Relaxed structures from a DFT study of these cases:
- a 2-atom Ru cluster on Ge(100)-(2×1), with one H on each dimer atom
- a single Ru adatom on Ge(100)-(2×1), with one H on each dimer atom
- a 3-atom Ru cluster on Ge(100)-(2×1), with one H on each dimer atom

They can include metastable forms and reference structures, such as a clean host or a free molecule. Learned potentials proposed many of the starting structures, and made any amorphous part.

A slab (Ge56H24Ru3), relaxed in r2SCAN+rVV10 with the first 32 atoms held:
83
Lattice="11.3135 0 0 0 11.3135 0 0 0 29.2" pbc="T T F"
H 3.676 0.85 2.007
H 9.33 0.848 2
H 4.807 1.982 2.007
H 10.466 1.984 2
H 0.845 3.676 2
H 6.504 3.679 2.007
H 1.981 4.812 2
H 7.635 4.81 2.007
H 3.673 6.505 2
H 9.332 6.507 2.007
H 4.81 7.641 2
H 10.464 7.638 2.007
H 0.847 9.335 2.007
H 6.502 9.333 2
H 1.979 10.467 2.007
H 7.638 10.469 2
Ge 2.827 0.002 2.937
Ge 8.484 0.002 2.937
Ge -0.001 2.83 2.937
Ge 5.656 2.83 2.937
Ge 2.827 5.659 2.937
Ge 8.484 5.659 2.937
Ge -0.001 8.487 2.937
Ge 5.656 8.487 2.937
Ge 1.413 1.416 4.352
Ge 7.07 1.416 4.352
Ge 4.241 4.244 4.352
Ge 9.898 4.244 4.352
Ge 1.413 7.073 4.352
Ge 7.07 7.073 4.352
Ge 4.241 9.901 4.352
Ge 9.898 9.901 4.352
Ge 2.836 2.831 5.744
Ge 8.495 2.806 5.744
Ge 11.309 0.006 5.754
Ge 0.021 5.648 5.758
Ge 5.612 5.694 5.75
Ge 2.854 8.467 5.783
Ge 8.466 8.514 5.758
Ge 5.663 11.289 5.781
Ge 4.201 1.386 7.14
Ge 7.004 4.209 7.051
Ge 9.906 7.09 7.104
Ge 1.417 9.9 7.132
Ge 9.88 1.387 7.194
Ge 1.516 4.296 7.186
Ge 4.259 7.079 7.295
Ge 7.077 9.896 7.264
Ge 8.296 5.754 8.37
Ge 5.646 2.793 8.475
Ge 11.298 2.919 8.49
Ge 0.043 8.457 8.511
Ge 2.741 0.039 8.578
Ge 8.57 11.246 8.715
Ge 2.896 5.625 8.771
Ge 5.664 8.514 8.766
Ge 10.013 4.637 9.609
Ge 7.099 1.472 9.939
Ge 1.115 1.326 9.982
Ge 4.34 4.062 10.102
Ge 7.148 7.005 10.111
Ge 1.335 7.053 10.055
Ge 10.038 9.721 10.102
Ge 4.196 10.06 10.087
Ge 8.224 3.328 11.07
Ru 10.562 0.468 11.193
Ge 5.319 0.565 11.344
Ge 6.307 5.011 11.274
Ge 9.151 7.753 11.341
Ge 2.562 8.747 11.387
Ge 10.963 5.926 11.494
Ru 10.584 3.291 11.601
Ge 3.576 2.322 11.722
Ge 1.024 10.583 12.017
Ru 1.463 1.61 12.33
H 10.261 1.808 12.373
H 0.722 3.274 12.529
H 5.839 0.007 12.683
H 3.168 8.198 12.692
H 2.576 0.504 12.776
H 6.01 5.312 12.756
H 8.7 8.166 12.758
H 10.118 3.756 13.021

A slab (Ge56H24Ru3), relaxed in PBEsol with the first 32 atoms held:
83
Lattice="11.3135 0 0 0 11.3135 0 0 0 29.2" pbc="T T F"
H 3.676 0.85 2.007
H 9.33 0.848 2
H 4.807 1.982 2.007
H 10.466 1.984 2
H 0.845 3.676 2
H 6.504 3.679 2.007
H 1.981 4.812 2
H 7.635 4.81 2.007
H 3.673 6.505 2
H 9.332 6.507 2.007
H 4.81 7.641 2
H 10.464 7.638 2.007
H 0.847 9.335 2.007
H 6.502 9.333 2
H 1.979 10.467 2.007
H 7.638 10.469 2
Ge 2.827 0.002 2.937
Ge 8.484 0.002 2.937
Ge -0.001 2.83 2.937
Ge 5.656 2.83 2.937
Ge 2.827 5.659 2.937
Ge 8.484 5.659 2.937
Ge -0.001 8.487 2.937
Ge 5.656 8.487 2.937
Ge 1.413 1.416 4.352
Ge 7.07 1.416 4.352
Ge 4.241 4.244 4.352
Ge 9.898 4.244 4.352
Ge 1.413 7.073 4.352
Ge 7.07 7.073 4.352
Ge 4.241 9.901 4.352
Ge 9.898 9.901 4.352
Ge 2.84 2.825 5.746
Ge 8.493 2.804 5.746
Ge 11.303 0.01 5.761
Ge 0.026 5.641 5.757
Ge 5.609 5.696 5.756
Ge 2.854 8.467 5.788
Ge 8.462 8.523 5.763
Ge 5.684 11.277 5.795
Ge 4.206 1.374 7.141
Ge 6.984 4.188 7.058
Ge 9.891 7.075 7.092
Ge 1.405 9.893 7.142
Ge 9.877 1.397 7.21
Ge 1.535 4.306 7.189
Ge 4.266 7.09 7.309
Ge 7.121 9.915 7.317
Ge 8.25 5.77 8.36
Ge 5.628 2.781 8.505
Ge 11.279 2.961 8.486
Ge 0.034 8.422 8.506
Ge 2.742 0.032 8.581
Ge 2.909 5.625 8.786
Ge 5.667 8.53 8.788
Ge 8.627 11.277 8.807
Ge 10.017 4.72 9.584
Ge 1.095 1.332 9.944
Ge 7.069 1.457 9.986
Ge 4.309 4.036 10.138
Ge 1.301 7.007 10.06
Ge 7.123 6.994 10.136
Ge 4.173 10.053 10.117
Ge 10.051 9.62 10.16
Ge 8.236 3.324 11.047
Ru 10.515 0.443 11.084
Ge 6.306 4.978 11.279
Ge 5.271 0.563 11.389
Ge 9.149 7.662 11.382
Ge 2.518 8.72 11.378
Ru 10.604 3.262 11.478
Ge 10.981 5.868 11.582
Ge 3.499 2.291 11.749
Ge 0.98 10.558 11.961
Ru 1.362 1.576 12.299
H 10.384 1.774 12.304
H 0.735 3.291 12.413
H 5.796 0.003 12.739
H 3.099 8.201 12.72
H 6.04 5.279 12.781
H 8.689 8.1 12.803
H 2.495 0.534 12.862
H 10.186 3.697 12.936

A slab (Ge56H24Ru3), relaxed in rev-vdW-DF2 with the first 32 atoms held:
83
Lattice="11.3135 0 0 0 11.3135 0 0 0 29.2" pbc="T T F"
H 3.676 0.85 2.007
H 9.33 0.848 2
H 4.807 1.982 2.007
H 10.466 1.984 2
H 0.845 3.676 2
H 6.504 3.679 2.007
H 1.981 4.812 2
H 7.635 4.81 2.007
H 3.673 6.505 2
H 9.332 6.507 2.007
H 4.81 7.641 2
H 10.464 7.638 2.007
H 0.847 9.335 2.007
H 6.502 9.333 2
H 1.979 10.467 2.007
H 7.638 10.469 2
Ge 2.827 0.002 2.937
Ge 8.484 0.002 2.937
Ge -0.001 2.83 2.937
Ge 5.656 2.83 2.937
Ge 2.827 5.659 2.937
Ge 8.484 5.659 2.937
Ge -0.001 8.487 2.937
Ge 5.656 8.487 2.937
Ge 1.413 1.416 4.352
Ge 7.07 1.416 4.352
Ge 4.241 4.244 4.352
Ge 9.898 4.244 4.352
Ge 1.413 7.073 4.352
Ge 7.07 7.073 4.352
Ge 4.241 9.901 4.352
Ge 9.898 9.901 4.352
Ge 11.311 0.007 5.792
Ge 2.84 2.824 5.776
Ge 8.495 2.807 5.78
Ge 0.017 5.647 5.795
Ge 5.617 5.692 5.79
Ge 2.854 8.469 5.819
Ge 8.465 8.512 5.792
Ge 5.664 11.288 5.815
Ge 7.007 4.204 7.133
Ge 4.199 1.38 7.209
Ge 1.526 4.296 7.243
Ge 9.897 7.084 7.175
Ge 1.42 9.903 7.209
Ge 9.882 1.393 7.263
Ge 7.084 9.902 7.328
Ge 4.257 7.079 7.36
Ge 8.286 5.762 8.497
Ge 5.639 2.787 8.582
Ge 11.29 2.941 8.59
Ge 0.042 8.448 8.607
Ge 2.739 0.046 8.698
Ge 8.591 11.24 8.816
Ge 2.894 5.622 8.865
Ge 5.658 8.526 8.853
Ge 10.06 4.696 9.767
Ge 1.111 1.349 10.126
Ge 7.109 1.463 10.059
Ge 4.304 4.037 10.234
Ge 1.306 7.017 10.183
Ge 10.058 9.721 10.237
Ge 4.201 10.064 10.232
Ge 7.131 7.032 10.257
Ge 8.214 3.343 11.208
Ru 10.551 0.478 11.348
Ge 6.271 5.021 11.422
Ge 5.35 0.556 11.526
Ge 9.151 7.761 11.519
Ge 2.568 8.709 11.532
Ru 10.58 3.276 11.748
Ge 10.994 5.924 11.784
Ge 3.582 2.317 11.941
Ge 1.009 10.553 12.211
Ru 1.438 1.598 12.505
H 10.186 1.805 12.537
H 0.703 3.268 12.713
H 3.185 8.143 12.848
H 5.98 5.326 12.925
H 8.668 8.217 12.935
H 5.915 11.275 12.853
H 2.569 0.517 13.015
H 10.101 3.761 13.174
